Relaxed surfaces of Ti2CO (I41/amd)

Miller indices refer to the conventional cell with roughly a = 4.3 Å, c = 8.8 Å. A slab's termination, or an adsorbate's site, needn't be the most stable one. Unless it was free, the lattice is the bulk crystal's, which may come from another functional.

A (100) slab (8 C, 8 O and 16 Ti atoms), relaxed in RPBE:
32
Lattice="4.314 0 0 0 8.8708 0 0 0 21.171" pbc="T T F"
C 3.236 1.1 7.29
O 1.079 3.363 7.301
O 3.236 5.508 7.301
C 1.079 7.771 7.29
Ti 1.079 0.981 7.484
Ti 3.236 3.158 7.45
Ti 1.079 5.713 7.45
Ti 3.236 7.889 7.484
O 1.079 1.083 9.521
C 3.236 3.319 9.484
Ti 1.079 3.449 9.452
Ti 3.236 5.422 9.452
C 1.079 5.552 9.484
O 3.236 7.787 9.521
Ti 3.236 1.225 9.553
Ti 1.079 7.646 9.553
Ti 3.236 3.211 11.618
O 1.079 3.352 11.65
O 3.236 5.519 11.65
Ti 1.079 5.66 11.618
Ti 1.079 0.986 11.719
C 3.236 1.116 11.687
C 1.079 7.754 11.687
Ti 3.236 7.885 11.719
Ti 3.236 1.278 13.721
Ti 1.079 3.454 13.687
Ti 3.236 5.417 13.687
Ti 1.079 7.593 13.721
O 1.079 1.073 13.87
C 3.236 3.336 13.881
C 1.079 5.535 13.881
O 3.236 7.798 13.87

A (100) slab with N added as an adsorbate (16 C, 1 N, 16 O and 32 Ti atoms), relaxed in RPBE with the first 32 atoms held:
65
Lattice="8.6281 0 0 0 8.8708 0 0 0 21.171" pbc="T T F"
C 3.236 1.1 6.04
C 7.55 1.1 6.04
C 1.079 7.771 6.04
C 5.393 7.771 6.04
O 1.079 3.363 6.051
O 5.393 3.363 6.051
O 3.236 5.508 6.051
O 7.55 5.508 6.051
Ti 1.079 0.981 6.234
Ti 5.393 0.981 6.234
Ti 3.236 3.158 6.2
Ti 7.55 3.158 6.2
Ti 1.079 5.713 6.2
Ti 5.393 5.713 6.2
Ti 3.236 7.889 6.234
Ti 7.55 7.889 6.234
C 3.236 3.319 8.234
C 7.55 3.319 8.234
Ti 1.079 3.449 8.202
Ti 5.393 3.449 8.202
Ti 3.236 5.422 8.202
Ti 7.55 5.422 8.202
C 1.079 5.552 8.234
C 5.393 5.552 8.234
O 1.079 1.083 8.271
O 5.393 1.083 8.271
Ti 3.236 1.225 8.303
Ti 7.55 1.225 8.303
Ti 1.079 7.646 8.303
Ti 5.393 7.646 8.303
O 3.236 7.787 8.271
O 7.55 7.787 8.271
Ti 5.389 0.986 10.426
C 3.233 1.107 10.426
C 7.55 1.126 10.423
Ti 3.242 3.21 10.366
Ti 7.566 3.222 10.354
O 1.082 3.364 10.387
O 5.405 3.353 10.396
O 3.229 5.508 10.397
O 7.555 5.509 10.434
Ti 1.066 5.677 10.375
Ti 5.418 5.66 10.376
C 5.391 7.756 10.431
Ti 1.075 0.972 10.456
C 1.072 7.758 10.46
Ti 3.228 7.873 10.457
Ti 7.548 7.898 10.495
Ti 7.521 1.252 12.444
Ti 1.128 3.361 12.424
Ti 5.39 3.418 12.427
Ti 3.283 5.37 12.421
Ti 3.267 1.259 12.454
Ti 7.561 5.376 12.542
Ti 5.362 7.594 12.464
O 1.091 1.037 12.608
O 5.381 1.123 12.578
C 3.263 3.309 12.606
C 7.563 3.313 12.624
C 5.424 5.532 12.632
Ti 1.092 7.666 12.566
O 3.258 7.822 12.645
O 7.419 8 12.559
C 1.177 5.445 12.853
N 0.387 6.2 13.69

A (100) slab with N added as an adsorbate (16 C, 1 N, 16 O and 32 Ti atoms), relaxed in RPBE with the first 32 atoms held:
65
Lattice="8.6281 0 0 0 8.8708 0 0 0 21.171" pbc="T T F"
C 3.236 1.1 6.04
C 7.55 1.1 6.04
C 1.079 7.771 6.04
C 5.393 7.771 6.04
O 1.079 3.363 6.051
O 5.393 3.363 6.051
O 3.236 5.508 6.051
O 7.55 5.508 6.051
Ti 1.079 0.981 6.234
Ti 5.393 0.981 6.234
Ti 3.236 3.158 6.2
Ti 7.55 3.158 6.2
Ti 1.079 5.713 6.2
Ti 5.393 5.713 6.2
Ti 3.236 7.889 6.234
Ti 7.55 7.889 6.234
C 3.236 3.319 8.234
C 7.55 3.319 8.234
Ti 1.079 3.449 8.202
Ti 5.393 3.449 8.202
Ti 3.236 5.422 8.202
Ti 7.55 5.422 8.202
C 1.079 5.552 8.234
C 5.393 5.552 8.234
O 1.079 1.083 8.271
O 5.393 1.083 8.271
Ti 3.236 1.225 8.303
Ti 7.55 1.225 8.303
Ti 1.079 7.646 8.303
Ti 5.393 7.646 8.303
O 3.236 7.787 8.271
O 7.55 7.787 8.271
Ti 5.393 0.98 10.435
C 3.235 1.12 10.426
C 7.55 1.12 10.426
Ti 3.207 3.217 10.356
Ti 7.578 3.217 10.356
O 1.079 3.317 10.412
O 5.393 3.362 10.385
O 3.24 5.517 10.437
O 7.545 5.517 10.437
Ti 1.079 5.647 10.419
Ti 5.393 5.667 10.374
C 1.079 7.742 10.415
C 5.393 7.756 10.436
Ti 1.079 0.985 10.453
Ti 3.234 7.886 10.47
Ti 7.551 7.886 10.47
Ti 5.393 3.417 12.408
Ti 1.079 7.758 12.412
Ti 3.266 1.256 12.453
Ti 7.519 1.256 12.453
Ti 3.262 5.353 12.516
Ti 7.523 5.353 12.516
Ti 5.393 7.595 12.471
O 1.079 1.135 12.632
O 5.393 1.08 12.603
C 3.267 3.301 12.595
C 7.518 3.301 12.595
Ti 1.079 3.424 12.586
C 5.393 5.524 12.645
C 1.079 5.656 12.556
O 3.242 7.858 12.625
O 7.544 7.858 12.625
N 1.079 5.014 13.758

A (100) slab (10 C, 10 O and 20 Ti atoms), relaxed in r2SCAN:
40
Lattice="4.2738 0 0 0 8.7293 0 0 0 23.2475" pbc="T T F"
O 1.068 1.04 7.326
C 3.205 3.269 7.27
C 1.068 5.461 7.27
O 3.205 7.69 7.326
Ti 3.205 1.224 7.462
Ti 1.068 3.388 7.47
Ti 3.205 5.342 7.47
Ti 1.068 7.505 7.462
Ti 1.068 0.97 9.461
C 3.205 1.1 9.494
Ti 3.205 3.166 9.487
O 1.068 3.31 9.502
O 3.205 5.42 9.502
Ti 1.068 5.563 9.487
C 1.068 7.63 9.494
Ti 3.205 7.759 9.461
O 1.068 1.107 11.624
Ti 3.205 1.227 11.624
C 3.205 3.283 11.624
Ti 1.068 3.386 11.624
Ti 3.205 5.344 11.624
C 1.068 5.446 11.624
Ti 1.068 7.502 11.624
O 3.205 7.622 11.624
O 1.068 3.31 13.745
O 3.205 5.42 13.745
Ti 1.068 0.97 13.787
C 3.205 1.1 13.754
Ti 3.205 3.166 13.761
Ti 1.068 5.563 13.761
C 1.068 7.63 13.754
Ti 3.205 7.759 13.787
Ti 3.205 1.224 15.786
Ti 1.068 3.388 15.777
Ti 3.205 5.342 15.777
Ti 1.068 7.505 15.786
O 1.068 1.04 15.922
O 3.205 7.69 15.922
C 3.205 3.269 15.977
C 1.068 5.461 15.977

A (001) slab (6 C, 6 O and 12 Ti atoms), relaxed in r2SCAN:
24
Lattice="4.2738 0 0 0 4.2738 0 0 0 25.864" pbc="T T F"
C 0 3.205 7.369
O 2.137 1.068 7.535
Ti 0 1.068 7.629
Ti 2.137 3.205 7.629
Ti 0 3.205 9.571
O 0 1.068 9.685
C 2.137 3.205 9.653
Ti 2.137 1.068 9.768
Ti 2.137 3.205 11.717
O 0 3.205 11.829
C 2.137 1.068 11.856
Ti 0 1.068 11.955
Ti 2.137 1.068 13.909
C 0 1.068 14.008
O 2.137 3.205 14.035
Ti 0 3.205 14.147
Ti 0 1.068 16.096
O 2.137 1.068 16.179
C 0 3.205 16.211
Ti 2.137 3.205 16.293
Ti 2.137 1.068 18.235
Ti 0 3.205 18.235
O 0 1.068 18.329
C 2.137 3.205 18.495

A (101) slab (6 C, 6 O and 12 Ti atoms), relaxed in r2SCAN:
24
Lattice="4.2738 0 0 -2.1369 4.8597 0 0 0 25.2556" pbc="T T F"
O 3.205 0.16 7.42
Ti 1.068 0.187 7.537
C 1.068 1.993 8.243
Ti 3.205 1.966 8.477
Ti 1.068 3.809 9.115
C -1.068 3.96 9.248
Ti 1.068 0.974 10.219
O 3.205 1.082 10.264
O 1.068 3.007 11.179
Ti -1.068 3.171 11.208
C 1.068 0.117 12.18
Ti 3.205 0.231 12.199
Ti 1.068 1.971 13.057
C 3.205 2.085 13.076
Ti -1.068 3.891 14.048
O 1.068 4.055 14.076
O 1.068 1.121 14.992
Ti 3.205 1.228 15.037
C -1.068 3.102 16.008
Ti 1.068 3.253 16.141
Ti 1.068 0.236 16.778
C 3.205 0.209 17.012
Ti 3.205 2.016 17.719
O 1.068 2.042 17.836
